Relaxed surfaces of NaCuTe (P4/nmm)

Miller indices refer to the conventional cell with roughly a = 4.4 Å, c = 7.1 Å. A slab's termination, or an adsorbate's site, needn't be the most stable one. Unless it was free, the lattice is the bulk crystal's, which may come from another functional.

A (001) slab (4 Cu, 4 Na and 4 Te atoms), relaxed in r2SCAN:
12
Lattice="4.3627 0 0 0 4.3627 0 0 0 26.5546" pbc="T T F"
Na 3.272 3.272 7.514
Te 1.091 1.091 8.116
Cu 3.272 1.091 9.727
Cu 1.091 3.272 9.727
Te 3.272 3.272 11.305
Na 1.091 1.091 12.041
Na 3.272 3.272 14.513
Te 1.091 1.091 15.25
Cu 3.272 1.091 16.828
Cu 1.091 3.272 16.828
Te 3.272 3.272 18.438
Na 1.091 1.091 19.041
